Relaxed surfaces of Ru7ScTi6 (R-3)

Miller indices refer to the conventional cell with roughly a = 11.5 Å, c = 5.3 Å. A slab's termination, or an adsorbate's site, needn't be the most stable one. Unless it was free, the lattice is the bulk crystal's, which may come from another functional.

A (13-41) slab (35 Ru, 5 Sc and 30 Ti atoms), relaxed in r2SCAN with the first 26 atoms held:
70
Lattice="7.552 0 0 1.2763 11.0533 0 0 0 26.9795" pbc="T T F"
Ru 5.039 5.018 11.281
Ti 1.276 8.468 11.456
Ru 3.778 0.826 11.659
Ti 7.557 4.293 11.806
Ru 3.748 7.762 11.979
Ti 6.288 0.138 12.151
Ru 2.499 3.589 12.369
Sc 6.302 7.03 12.51
Ru 2.553 10.472 12.652
Ti 5.04 2.869 12.87
Ru 1.304 6.299 13.042
Ti 5.047 9.767 13.214
Ru 7.55 2.181 13.362
Ti 3.776 5.592 13.565
Ru 7.565 9.042 13.74
Ti 2.526 1.438 13.915
Ru 6.304 4.849 14.118
Ti 2.531 8.317 14.266
Ru 4.998 0.732 14.439
Ti 1.262 4.161 14.611
Ru 5.025 7.612 14.828
Sc 0 0 14.97
Ru 3.803 3.442 15.111
Ti 7.566 6.893 15.329
Ru 3.83 10.322 15.501
Ti 6.297 2.737 15.674
Sc 2.574 10.017 7.578
Ru 6.404 6.611 7.682
Ru 5.293 2.401 7.934
Ti 1.172 5.938 8.072
Ru 5.093 9.293 8.323
Ti 7.538 1.796 8.385
Ru 3.732 5.328 8.611
Ti 7.498 8.592 8.719
Ru 2.393 0.909 8.872
Ti 6.269 4.455 8.98
Ru 2.427 7.902 9.188
Ti 5.022 0.277 9.268
Ru 1.137 3.781 9.537
Ti 4.973 7.187 9.674
Sc 3.732 3.004 9.942
Ru 1.23 10.625 9.868
Ru 7.59 6.463 10.242
Ti 3.795 9.917 10.384
Ru 6.326 2.273 10.616
Ti 2.545 5.732 10.746
Ru 6.315 9.23 10.942
Ti 1.265 1.559 11.093
Ru 2.516 6.183 15.833
Ti 6.303 9.626 16.016
Ru 1.26 2.04 16.195
Ti 5.022 5.452 16.359
Ru 1.28 8.862 16.543
Ti 3.727 1.287 16.712
Ru 7.529 4.756 16.94
Ti 3.849 8.204 17.073
Ru 6.309 0.559 17.313
Sc 2.58 4.017 17.647
Ru 6.433 7.468 17.623
Ti 2.582 10.855 17.859
Ru 5.189 3.226 17.968
Ti 1.349 6.816 18.072
Ru 5.235 10.204 18.265
Ti 7.608 2.504 18.397
Ru 4.024 6.142 18.477
Ru 2.441 1.671 18.817
Ti 7.579 9.365 18.775
Ti 6.246 5.327 19.019
Ru 2.543 8.67 19.103
Ti 5.01 1.104 19.318

A (4-3-11) slab (35 Ru, 5 Sc and 30 Ti atoms), relaxed in r2SCAN with the first 26 atoms held:
70
Lattice="7.552 0 0 -1.2763 11.0533 0 0 0 27.0026" pbc="T T F"
Ru 1.248 1.453 11.261
Sc 2.5 8.046 11.475
Ru 5.028 3.587 11.69
Ti 6.27 10.195 11.82
Ru 1.223 5.718 12.015
Ti 3.776 1.3 12.174
Ru 5.054 7.907 12.369
Ti -0.014 3.462 12.527
Ru 1.237 10.058 12.705
Ti 3.763 5.601 12.883
Ru 6.248 1.156 13.042
Ti -0.026 7.763 13.236
Ru 2.527 3.344 13.396
Ti 3.755 9.921 13.59
Ru 6.274 5.476 13.72
Sc 1.25 1.016 13.935
Ru 2.502 7.61 14.149
Ti 5.021 3.165 14.28
Ru 6.249 9.742 14.474
Ti 1.25 5.323 14.634
Ru 3.804 0.877 14.828
Ti 5.012 7.485 14.987
Ru -0.013 3.028 15.165
Ti 1.237 9.624 15.342
Ru 3.722 5.179 15.501
Ti 6.276 0.733 15.695
Ti 3.67 6.611 7.812
Ru 1.193 10.859 7.762
Ru 6.521 1.698 8.015
Ti -0.077 8.628 8.097
Ru 2.476 4.383 8.311
Ti 3.717 10.733 8.408
Ru 6.193 6.448 8.612
Ti 1.279 1.866 8.761
Sc 5.043 3.963 8.825
Ru 2.487 8.418 8.87
Ti 1.174 6.123 9.343
Ru 6.258 10.544 9.253
Ru 3.777 1.699 9.577
Ti 5.026 8.359 9.689
Ru 0.002 3.876 9.926
Ti 1.224 10.492 10.069
Ru 3.766 6.024 10.277
Ti 6.293 1.594 10.392
Ru -0.059 8.197 10.599
Ti 2.535 3.771 10.73
Ru 3.775 10.383 10.932
Ti 6.246 5.882 11.082
Ru -0.006 7.359 15.864
Ti 2.513 2.889 16.068
Ru 3.758 9.495 16.204
Sc 6.267 5.043 16.413
Ru 1.267 0.567 16.592
Ti 2.51 7.215 16.776
Ru 4.997 2.711 16.881
Ti 6.243 9.332 17.146
Ru 1.265 4.89 17.28
Ti 3.785 0.418 17.454
Ru 5.036 7.12 17.607
Ti 0.016 2.668 17.824
Ru 1.199 9.257 17.9
Ti 3.758 4.792 18.15
Ru 6.339 0.388 18.189
Ti -0.035 6.976 18.423
Ru 2.577 2.408 18.512
Ru 6.099 4.371 18.939
Ti 1.283 0.123 18.998
Sc 3.819 9.131 19
Ru 2.336 6.8 19.078
Ti 5.01 2.275 19.351

A (40-41) slab (35 Ru, 5 Sc and 30 Ti atoms), relaxed in r2SCAN with the first 26 atoms held:
70
Lattice="9.7565 0 0 2.9434 9.3019 0 0 0 26.0117" pbc="T T F"
Ru 5.868 1.188 10.986
Ti 5.862 6.339 11.138
Ru 2.923 2.141 11.297
Ti 2.927 7.245 11.457
Ru 9.734 3.094 11.609
Ti 9.763 8.176 11.775
Ru 6.854 3.985 11.974
Ti 6.844 9.089 12.103
Ru 3.89 4.924 12.297
Sc 0.967 0.709 12.429
Ru 10.745 5.795 12.561
Ti 7.79 1.63 12.754
Ru 7.781 6.734 12.883
Ti 4.871 2.543 13.082
Ru 4.901 7.625 13.248
Ti 1.951 3.474 13.4
Ru 11.712 8.578 13.56
Ti 8.773 4.38 13.719
Ru 5.823 0.229 13.871
Ti 5.852 5.311 14.037
Ru 2.943 1.121 14.236
Ti 2.934 6.225 14.365
Ru 9.735 2.06 14.559
Sc 9.756 7.146 14.691
Ru 6.834 2.931 14.823
Ti 6.823 8.067 15.017
Ru 1.945 0.309 7.688
Ti 2.032 5.36 7.788
Sc 8.739 6.343 7.816
Ru 8.782 1.32 7.989
Ru 5.87 2.058 8.231
Ti 5.745 7.381 8.315
Ru 2.824 3.187 8.488
Ti 2.92 8.369 8.571
Ru 9.825 4.167 8.767
Ti 9.771 9.279 8.898
Ti 3.927 0.79 9.133
Ru 6.867 5.169 9.093
Ru 3.849 6.029 9.367
Ti 0.969 1.761 9.477
Ru 10.744 6.859 9.645
Ti 7.8 2.686 9.792
Ru 7.806 7.815 9.994
Sc 4.879 3.606 10.078
Ru 4.895 8.648 10.341
Ti 1.929 4.473 10.532
Ru 8.731 0.283 10.649
Ti 8.768 5.417 10.767
Ru 3.898 3.885 15.161
Ti 3.907 8.98 15.316
Ru 10.759 4.754 15.488
Ti 7.792 0.611 15.625
Ru 7.808 5.692 15.879
Ti 4.874 1.51 16.001
Ru 4.862 6.635 16.189
Ti 1.951 2.404 16.326
Ru 11.712 7.502 16.565
Ti 8.793 3.287 16.653
Ru 8.772 8.4 16.855
Sc 5.876 4.259 17.125
Ru 5.83 9.257 17.103
Ti 2.889 5.085 17.259
Ru 9.715 0.847 17.392
Ti 9.776 5.969 17.537
Ru 6.871 1.718 17.595
Ru 3.843 2.724 17.822
Ti 6.914 7.262 17.834
Ti 3.928 8.088 18.108
Ru 10.683 3.783 18.154
Ti 10.676 8.947 18.417

A (13-41) slab (70 Ru, 10 Sc and 60 Ti atoms), relaxed in r2SCAN:
140
Lattice="11.1268 0 0 -1.7326 15.0043 0 0 0 27.197" pbc="T T F"
Ru 8.816 1.046 7.738
Ti 0.909 5.03 7.818
Ti 0.095 12.569 7.817
Ru 4.718 1.832 8.075
Ti 7.624 5.741 8.121
Ru 3.87 9.264 8.063
Ti 6.79 13.573 8.104
Ru 0.431 2.709 8.36
Ti 3.484 6.758 8.399
Ru -0.386 10.195 8.404
Ti 2.613 14.309 8.403
Sc 0.03 0.051 8.505
Sc 10.238 7.562 8.533
Ru 7.28 3.493 8.676
Ru 6.386 10.905 8.728
Ru 2.926 4.263 8.838
Ru 2.095 11.805 8.792
Ti 6.838 0.836 9.06
Ti 5.981 8.337 9.055
Ru 9.826 4.957 9.196
Ru 8.951 12.479 9.18
Ti 1.73 9.111 9.343
Ti 2.589 1.635 9.352
Ru 5.564 5.778 9.522
Ru 4.72 13.322 9.511
Ti 9.414 2.375 9.725
Ti 8.537 9.908 9.663
Ru 1.271 6.501 9.854
Ru 0.422 14.006 9.857
Ti 5.123 3.135 10.078
Ti 4.269 10.638 10.055
Ru 8.096 7.236 10.222
Ru 7.258 14.759 10.292
Ti 0.854 3.868 10.484
Ti -0.009 11.361 10.459
Ru 3.854 8.061 10.636
Ru 4.703 0.573 10.655
Ti 7.69 4.655 10.827
Ti 6.825 12.164 10.761
Ru 0.437 1.305 10.989
Ru -0.444 8.791 10.97
Sc 2.55 12.952 11.135
Sc 3.411 5.451 11.153
Ru 7.266 2.061 11.326
Ru 6.409 9.541 11.289
Ti 10.259 6.238 11.439
Ti 9.399 13.74 11.436
Ru 2.984 2.818 11.692
Ru 2.12 10.31 11.673
Ti 5.993 7.002 11.842
Ti 5.125 14.512 11.846
Ru 9.873 3.658 12.01
Ru 9.005 11.148 11.969
Ti 2.568 0.298 12.194
Ti 1.692 7.798 12.189
Ru 5.559 4.429 12.404
Ru 4.694 11.928 12.373
Ti 8.569 8.557 12.512
Ti 9.436 1.065 12.551
Ru 0.39 12.711 12.742
Ru 1.253 5.212 12.752
Ti 5.138 1.84 12.927
Ti 4.272 9.335 12.907
Ru 8.146 6.035 13.065
Ru 7.278 13.533 13.054
Ti -0.008 10.121 13.232
Ti 0.863 2.624 13.254
Ru 3.851 6.786 13.465
Ru 2.984 14.288 13.464
Sc 7.705 3.408 13.623
Sc 6.842 10.906 13.574
Ru 0.436 0.027 13.733
Ru -0.431 7.528 13.732
Ti 2.557 11.69 13.943
Ti 3.428 4.194 13.965
Ru 7.269 0.782 14.143
Ru 6.401 8.279 14.132
Ti 10.275 4.98 14.29
Ti 9.409 12.475 14.27
Ru 2.167 9.103 14.445
Ru 3.03 1.603 14.455
Ti 5.111 13.25 14.646
Ti 5.978 5.757 14.685
Ru 9.853 2.387 14.824
Ru 8.988 9.886 14.793
Ti 1.728 6.517 15.008
Ti 0.852 14.017 15.003
Ru 5.542 3.166 15.228
Ru 4.674 10.656 15.187
Ti 8.554 7.313 15.355
Ti 7.69 14.807 15.351
Ru 1.3 4.005 15.524
Ru 0.436 11.496 15.505
Ti 5.148 0.574 15.761
Ti 4.288 8.076 15.758
Ru 8.138 4.773 15.908
Ru 7.281 12.254 15.871
Sc 0.009 8.864 16.044
Sc 0.87 1.363 16.062
Ru 3.864 5.524 16.227
Ru 2.983 13.009 16.208
Ti 7.722 2.15 16.436
Ti 6.857 9.66 16.37
Ru -1.283 13.741 16.542
Ru -0.434 6.254 16.561
Ti 3.429 2.953 16.738
Ti 2.566 10.446 16.713
Ru 5.557 14.56 16.905
Ru 6.451 7.079 16.975
Ti 10.278 3.676 17.142
Ti 9.424 11.18 17.119
Ru 2.998 0.309 17.34
Ru 2.149 7.814 17.343
Ti 6.01 4.406 17.534
Ti 5.133 11.939 17.472
Ru 9.827 0.993 17.686
Ru 8.983 8.536 17.675
Ti 0.832 12.68 17.845
Ti 1.691 5.204 17.854
Ru 5.596 1.835 18.017
Ru 4.721 9.357 18.001
Ti 8.566 5.978 18.142
Ti 7.709 13.478 18.137
Ru 1.325 2.51 18.405
Ru 0.494 10.051 18.359
Ru 8.161 3.409 18.469
Ru 7.267 10.821 18.521
Sc 4.309 6.752 18.664
Sc 3.39 14.264 18.692
Ti 0.807 0.006 18.794
Ru 3.806 4.119 18.793
Ti -0.064 7.556 18.798
Ru 2.989 11.605 18.837
Ti 7.757 0.742 19.093
Ru -0.45 5.05 19.134
Ti 6.923 8.574 19.076
Ru -1.298 12.483 19.122
Ti 3.325 1.745 19.38
Ti 2.511 9.285 19.379
Ru 5.731 13.269 19.459
